Relaxed structures: P-3m1 MgBr2(0001) on Pnma Ca3SiO(110)

6 cells of MgBr2(0001) on 1 of Ca3SiO(110), with [1-100] along [001]; the film is strained by +0.4% and +0.1% in the plane and +0.3% along its normal. The learned potential PET-MAD placed the film on the substrate, for up to three pairs of terminations. DFT then relaxed up to 6 Å on each side of the interface, with the rest of the substrate held and the rest of the film rigid, and the same atoms of each slab alone.

The interface (36 Br, 54 Ca, 18 Mg, 18 O and 18 Si atoms), relaxed in r2SCAN+rVV10:
144
Lattice="6.652 0 0 0 11.4833 0 0 0 56" pbc="T T F"
Si 6.509 7.644 6.947
Ca 2.933 7.651 6.854
Ca 5.398 10.337 6.871
Ca 5.399 5.028 7.057
O 3.45 5.813 8.112
O 6.632 11.402 8.241
Ca 1.701 1.021 9.006
Ca 1.383 6.289 9.267
Ca 0.448 9.506 9.364
Si 3.445 9.744 9.4
Si 6.556 3.702 9.542
Ca 4.792 7.083 9.509
Ca 5.17 0.861 9.624
Ca 3.509 3.983 9.56
O 3.299 1.93 10.681
O 0.043 7.637 10.796
Ca 1.576 2.887 11.958
Ca 3.07 11.461 12.027
Si 3.321 5.705 12.128
Ca 6.436 5.733 12.108
Ca 1.832 8.356 12.091
Ca 5.192 8.861 12.12
Si 0.027 0.028 12.209
Ca 4.945 2.76 12.22
O 0 3.819 13.447
O 3.326 9.56 13.447
Ca 1.707 4.877 14.675
Ca 4.945 10.67 14.748
Ca 0.218 1.904 14.799
Si 3.329 1.915 14.814
Si 0.003 7.638 14.788
Ca 3.544 7.649 14.803
Ca 5.033 4.675 14.927
Ca 1.619 10.366 14.854
O 3.326 5.734 16.155
O 0 11.476 16.155
Ca 1.619 6.793 17.382
Ca 5.033 1.102 17.455
Ca 3.108 3.819 17.506
Si 6.649 3.83 17.521
Si 3.323 9.553 17.495
Ca 6.434 9.564 17.511
Ca 1.707 0.798 17.561
Ca 4.945 6.591 17.634
O 3.326 1.907 18.862
O 0 7.649 18.862
Ca 1.707 8.708 20.089
Ca 4.945 3.017 20.162
Ca 0.218 5.734 20.213
Si 3.329 5.745 20.229
Si 0.003 11.468 20.202
Ca 3.544 11.479 20.218
Ca 1.619 2.713 20.268
Ca 5.033 8.506 20.341
O 0 3.823 21.569
O 3.326 9.564 21.569
Ca 1.619 10.623 22.797
Si 3.323 1.9 22.909
Ca 6.434 1.911 22.925
Ca 5.033 4.933 22.869
Ca 3.108 7.649 22.92
Si 6.649 7.66 22.936
Ca 1.707 4.628 22.976
Ca 4.945 10.421 23.048
O 3.326 5.738 24.276
O 0 11.479 24.276
Ca 1.758 1.052 25.467
Si 6.638 3.791 25.532
Ca 1.47 6.455 25.586
Ca 4.841 6.923 25.616
Ca 0.199 9.565 25.6
Si 3.336 9.592 25.609
Ca 3.571 3.842 25.701
Ca 5.102 0.954 25.766
O 6.608 7.661 26.909
O 3.364 1.886 27.053
Ca 1.487 2.948 28.107
Si 0.112 0.093 28.209
Ca 1.831 8.257 28.197
Ca 3.168 11.307 28.167
Si 3.203 5.569 28.337
Ca 6.264 5.758 28.325
Ca 5.236 8.963 28.454
Ca 4.961 2.791 28.689
O 0.021 3.873 29.49
O 3.175 9.475 29.604
Si 0.117 7.624 30.71
Ca 1.248 10.251 30.676
Ca 3.649 7.579 30.794
Ca 1.149 4.926 30.933
Br 5.478 0.892 33.737
Br 2.158 2.84 33.722
Br 5.495 4.721 33.762
Br 2.147 10.453 33.803
Br 2.23 6.606 33.859
Br 5.408 8.576 33.901
Mg 6.58 2.812 35.249
Mg 3.277 0.903 35.256
Mg 6.576 6.645 35.269
Mg 6.54 10.475 35.328
Mg 3.29 4.721 35.361
Mg 3.304 8.54 35.457
Br 1.046 0.919 36.747
Br 4.369 2.788 36.775
Br 1.033 4.709 36.776
Br 1.044 8.553 36.812
Br 4.422 6.589 36.882
Br 4.349 10.544 36.864
Br 5.492 0.906 40.069
Br 2.166 2.82 40.069
Br 5.492 4.734 40.069
Br 2.166 6.648 40.069
Br 5.492 8.561 40.069
Br 2.166 10.475 40.069
Mg 3.276 0.906 41.563
Mg 6.601 2.82 41.563
Mg 3.276 4.734 41.563
Mg 6.601 6.648 41.563
Mg 3.276 8.562 41.563
Mg 6.601 10.476 41.563
Br 1.058 0.906 43.058
Br 4.384 2.819 43.058
Br 1.058 4.733 43.058
Br 4.384 6.647 43.058
Br 1.058 8.561 43.058
Br 4.384 10.475 43.058
Br 5.494 0.901 46.339
Br 2.168 2.815 46.339
Br 5.494 4.728 46.339
Br 2.168 6.642 46.339
Br 5.494 8.556 46.339
Br 2.168 10.47 46.339
Mg 3.275 0.901 47.833
Mg 6.601 2.815 47.833
Mg 3.275 4.729 47.833
Mg 6.601 6.643 47.833
Mg 3.275 8.557 47.833
Mg 6.601 10.471 47.833
Br 1.061 0.901 49.335
Br 4.387 2.815 49.335
Br 1.061 4.729 49.335
Br 4.387 6.643 49.335
Br 1.061 8.557 49.335
Br 4.387 10.471 49.335

The strained slab of P-3m1 MgBr2(0001) alone (36 Br and 18 Mg atoms), relaxed in r2SCAN+rVV10:
54
Lattice="6.652 0 0 0 11.4833 0 0 0 28.8" pbc="T T F"
Br 5.471 0.906 6.661
Br 2.147 2.818 6.662
Br 5.471 4.733 6.66
Br 2.146 6.647 6.663
Br 5.474 8.562 6.663
Br 2.144 10.473 6.662
Mg 3.254 0.906 8.162
Mg 6.58 2.823 8.161
Mg 3.255 4.736 8.162
Mg 6.58 6.648 8.161
Mg 3.254 8.563 8.162
Mg 6.579 10.479 8.162
Br 1.039 0.907 9.653
Br 4.365 2.819 9.656
Br 1.041 4.733 9.654
Br 4.366 6.648 9.654
Br 1.038 8.562 9.653
Br 4.365 10.473 9.655
Br 5.478 0.905 12.874
Br 2.152 2.819 12.874
Br 5.478 4.733 12.874
Br 2.152 6.647 12.874
Br 5.478 8.561 12.874
Br 2.152 10.475 12.874
Mg 3.261 0.906 14.368
Mg 6.588 2.82 14.368
Mg 3.261 4.734 14.368
Mg 6.588 6.647 14.368
Mg 3.261 8.561 14.368
Mg 6.588 10.475 14.368
Br 1.044 0.905 15.863
Br 4.37 2.819 15.863
Br 1.044 4.732 15.863
Br 4.37 6.646 15.863
Br 1.044 8.56 15.863
Br 4.37 10.474 15.863
Br 5.48 0.9 19.144
Br 2.154 2.814 19.144
Br 5.48 4.728 19.144
Br 2.154 6.642 19.144
Br 5.48 8.555 19.144
Br 2.154 10.469 19.144
Mg 3.261 0.9 20.638
Mg 6.587 2.814 20.638
Mg 3.261 4.728 20.638
Mg 6.587 6.642 20.638
Mg 3.261 8.556 20.638
Mg 6.587 10.47 20.638
Br 1.047 0.9 22.14
Br 4.373 2.814 22.14
Br 1.047 4.728 22.14
Br 4.373 6.642 22.14
Br 1.047 8.556 22.14
Br 4.373 10.47 22.14

The interface (36 Br, 54 Ca, 18 Mg, 18 O and 18 Si atoms), relaxed in r2SCAN+rVV10:
144
Lattice="6.652 0 0 0 11.4833 0 0 0 56" pbc="T T F"
Ca 6.238 1.861 6.843
Ca 2.053 4.591 6.887
Si 3.186 1.901 6.965
Ca 2.104 10.756 7.089
O 0.124 0.063 8.127
O 3.289 5.671 8.251
Ca 4.994 6.782 9.054
Ca 4.731 0.597 9.357
Ca 3.77 3.776 9.368
Si 0.106 4.017 9.393
Ca 1.466 1.346 9.486
Ca 1.819 6.603 9.625
Si 3.232 9.46 9.582
Ca 0.169 9.737 9.58
O 6.62 7.683 10.707
O 3.323 1.916 10.819
Ca 1.708 3.085 12.048
Ca 4.926 8.675 12.008
Ca 3.094 0.001 12.126
Ca 6.383 5.743 12.051
Si 6.611 0.015 12.158
Ca 4.945 2.76 12.238
Si 3.347 5.743 12.207
Ca 1.626 8.478 12.23
O 0 3.819 13.466
O 3.326 9.56 13.466
Ca 1.707 4.877 14.693
Ca 0.218 1.904 14.817
Si 3.329 1.915 14.832
Si 0.003 7.638 14.806
Ca 3.544 7.649 14.821
Ca 4.945 10.67 14.766
Ca 5.033 4.675 14.945
Ca 1.619 10.366 14.872
O 3.326 5.734 16.173
O 0 11.476 16.173
Ca 1.619 6.793 17.4
Ca 5.033 1.102 17.473
Ca 3.108 3.819 17.524
Si 6.649 3.83 17.54
Si 3.323 9.553 17.513
Ca 6.434 9.564 17.529
Ca 1.707 0.798 17.579
Ca 4.945 6.591 17.652
O 3.326 1.907 18.88
O 0 7.649 18.88
Ca 1.707 8.708 20.107
Ca 4.945 3.017 20.18
Ca 0.218 5.734 20.231
Si 3.329 5.745 20.247
Si 0.003 11.468 20.22
Ca 3.544 11.479 20.236
Ca 1.619 2.713 20.287
Ca 5.033 8.506 20.359
O 0 3.823 21.587
O 3.326 9.564 21.587
Ca 1.619 10.623 22.814
Si 3.323 1.9 22.927
Ca 6.434 1.911 22.943
Ca 5.033 4.933 22.887
Ca 3.108 7.649 22.938
Ca 1.707 4.628 22.994
Si 6.649 7.66 22.954
Ca 4.945 10.421 23.066
O 3.326 5.738 24.294
O 0 11.479 24.294
Ca 5.032 6.833 25.524
Ca 1.563 1.159 25.587
Si 0.019 3.845 25.616
Ca 3.528 3.828 25.62
Si 3.299 9.547 25.572
Ca 4.841 0.734 25.653
Ca 1.722 6.662 25.739
Ca 0.249 9.584 25.707
O 3.286 1.924 26.925
O 0.027 7.634 27.066
Ca 4.832 8.717 28.145
Ca 5.143 2.527 28.234
Ca 6.487 5.575 28.188
Si 3.423 5.841 28.212
Ca 2.919 0.03 28.349
Ca 1.887 3.221 28.444
Si 6.524 11.327 28.359
Ca 1.663 8.534 28.643
O 3.348 9.631 29.505
O 6.487 3.75 29.622
Si 3.421 1.906 30.729
Ca 4.543 4.528 30.687
Ca 0.33 1.869 30.822
Ca 4.467 10.698 30.948
Br 5.282 8.454 33.741
Br 5.273 4.59 33.834
Br 1.952 6.498 33.785
Br 1.964 10.34 33.779
Br 5.347 0.736 33.888
Br 1.873 2.698 33.919
Mg 3.044 0.765 35.297
Mg 3.013 4.607 35.349
Mg 6.396 6.521 35.289
Mg 3.054 8.43 35.268
Mg 6.41 10.332 35.381
Mg 6.424 2.673 35.48
Br 4.159 2.685 36.829
Br 4.169 6.536 36.776
Br 0.843 8.406 36.799
Br 4.152 10.316 36.804
Br 0.887 0.719 36.905
Br 0.824 4.67 36.889
Br 5.286 0.781 40.095
Br 1.96 2.695 40.095
Br 5.286 4.609 40.095
Br 1.96 6.523 40.095
Br 5.286 8.437 40.095
Br 1.96 10.351 40.095
Mg 3.07 0.782 41.589
Mg 6.396 2.696 41.589
Mg 3.07 4.61 41.589
Mg 6.396 6.524 41.589
Mg 3.07 8.438 41.589
Mg 6.396 10.351 41.589
Br 0.853 0.781 43.084
Br 4.179 2.695 43.084
Br 0.853 4.609 43.084
Br 4.179 6.523 43.084
Br 0.853 8.437 43.084
Br 4.179 10.351 43.084
Br 5.288 0.776 46.365
Br 1.962 2.69 46.365
Br 5.288 4.604 46.365
Br 1.962 6.518 46.365
Br 5.288 8.432 46.365
Br 1.962 10.346 46.365
Mg 3.07 0.777 47.859
Mg 6.396 2.691 47.859
Mg 3.07 4.605 47.859
Mg 6.396 6.519 47.859
Mg 3.07 8.432 47.859
Mg 6.396 10.346 47.859
Br 0.855 0.777 49.361
Br 4.181 2.691 49.361
Br 0.855 4.605 49.361
Br 4.181 6.518 49.361
Br 0.855 8.432 49.361
Br 4.181 10.346 49.361

The interface (36 Br, 54 Ca, 18 Mg, 18 O and 18 Si atoms), relaxed in r2SCAN+rVV10:
144
Lattice="6.652 0 0 0 11.4833 0 0 0 56" pbc="T T F"
Si 3.314 1.906 6.845
Ca 2.184 4.585 6.772
Ca 6.296 1.978 6.922
Ca 4.345 10.701 7.079
O 6.353 0.02 8.096
O 3.296 5.637 8.239
Ca 4.987 6.734 9.095
Ca 1.757 0.983 9.158
Ca 3.722 3.723 9.343
Si 0.124 3.856 9.426
Ca 0.248 9.638 9.353
Ca 1.812 6.502 9.63
Si 3.33 9.512 9.592
Ca 5.059 0.787 9.767
O 0.019 7.655 10.678
O 3.331 1.882 10.82
Ca 1.633 2.977 11.95
Ca 5.002 8.704 12.007
Ca 6.41 5.728 12.069
Ca 4.945 2.76 12.246
Si 3.358 5.72 12.192
Ca 1.677 8.475 12.185
Si 0.006 11.464 12.191
Ca 3.059 11.475 12.155
O 0 3.819 13.474
O 3.326 9.56 13.474
Ca 1.707 4.877 14.702
Ca 0.218 1.904 14.825
Si 3.329 1.915 14.841
Si 0.003 7.638 14.814
Ca 3.544 7.649 14.83
Ca 4.945 10.67 14.774
Ca 1.619 10.366 14.881
Ca 5.033 4.675 14.953
O 3.326 5.734 16.181
O 0 11.476 16.181
Ca 1.619 6.793 17.409
Ca 5.033 1.102 17.481
Ca 3.108 3.819 17.532
Si 6.649 3.83 17.548
Si 3.323 9.553 17.521
Ca 6.434 9.564 17.537
Ca 1.707 0.798 17.588
Ca 4.945 6.591 17.66
O 3.326 1.907 18.888
O 0 7.649 18.888
Ca 1.707 8.708 20.116
Ca 4.945 3.017 20.189
Ca 0.218 5.734 20.239
Si 0.003 11.468 20.228
Ca 3.544 11.479 20.244
Ca 1.619 2.713 20.295
Si 3.329 5.745 20.255
Ca 5.033 8.506 20.368
O 0 3.823 21.595
O 3.326 9.564 21.595
Ca 1.619 10.623 22.823
Si 3.323 1.9 22.936
Ca 5.033 4.933 22.895
Ca 3.108 7.649 22.946
Ca 6.434 1.911 22.951
Ca 1.707 4.628 23.002
Si 6.649 7.66 22.962
Ca 4.945 10.421 23.075
O 3.326 5.738 24.302
O 0 11.479 24.302
Ca 1.822 0.921 25.469
Ca 3.501 3.821 25.624
Si 6.631 3.844 25.595
Si 3.326 9.55 25.63
Ca 1.595 6.593 25.677
Ca 4.91 6.843 25.651
Ca 0.135 9.564 25.682
Ca 5.122 0.948 25.8
O 3.357 1.925 26.933
O 6.636 7.619 27.102
Ca 1.49 2.761 28.039
Si 3.251 5.752 28.242
Si 0.038 11.417 28.194
Ca 3.263 0.023 28.349
Ca 6.514 5.59 28.304
Ca 1.803 8.556 28.375
Ca 5.011 8.778 28.409
Ca 4.774 2.991 28.607
O 0.171 3.694 29.642
O 3.333 9.599 29.561
Ca 0.06 1.603 30.712
Ca 2.077 4.491 30.689
Si 3.15 1.818 30.792
Ca 3.074 10.505 31.422
Br 0.872 6.437 33.816
Br 4.181 8.415 33.849
Br 4.173 4.523 33.872
Br 0.878 10.291 33.889
Br 4.213 0.654 34.04
Br 0.8 2.611 33.958
Mg 5.287 6.409 35.337
Mg 1.976 4.542 35.393
Mg 1.97 8.351 35.38
Mg 1.975 0.712 35.474
Mg 5.294 2.646 35.474
Mg 5.273 10.286 35.535
Br 3.077 2.651 36.935
Br 6.418 4.584 36.916
Br 3.078 6.467 36.865
Br 6.397 8.32 36.857
Br 6.439 0.703 36.982
Br 3.031 10.221 36.963
Br 4.199 0.701 40.188
Br 0.873 2.615 40.188
Br 4.199 4.529 40.188
Br 0.873 6.443 40.188
Br 4.199 8.357 40.188
Br 0.873 10.271 40.188
Mg 1.983 0.702 41.682
Mg 5.309 2.616 41.682
Mg 1.983 4.529 41.682
Mg 5.309 6.443 41.682
Mg 1.983 8.357 41.682
Mg 5.309 10.271 41.682
Br 6.417 0.701 43.178
Br 3.091 2.615 43.178
Br 6.417 4.529 43.178
Br 3.091 6.442 43.178
Br 6.417 8.356 43.178
Br 3.091 10.27 43.178
Br 4.201 0.696 46.459
Br 0.875 2.61 46.459
Br 4.201 4.524 46.459
Br 0.875 6.438 46.459
Br 4.201 8.351 46.459
Br 0.875 10.265 46.459
Mg 1.982 0.697 47.952
Mg 5.309 2.61 47.952
Mg 1.982 4.524 47.952
Mg 5.309 6.438 47.952
Mg 1.982 8.352 47.952
Mg 5.309 10.266 47.952
Br 6.42 0.697 49.454
Br 3.094 2.61 49.454
Br 6.42 4.524 49.454
Br 3.094 6.438 49.454
Br 6.42 8.352 49.454
Br 3.094 10.266 49.454
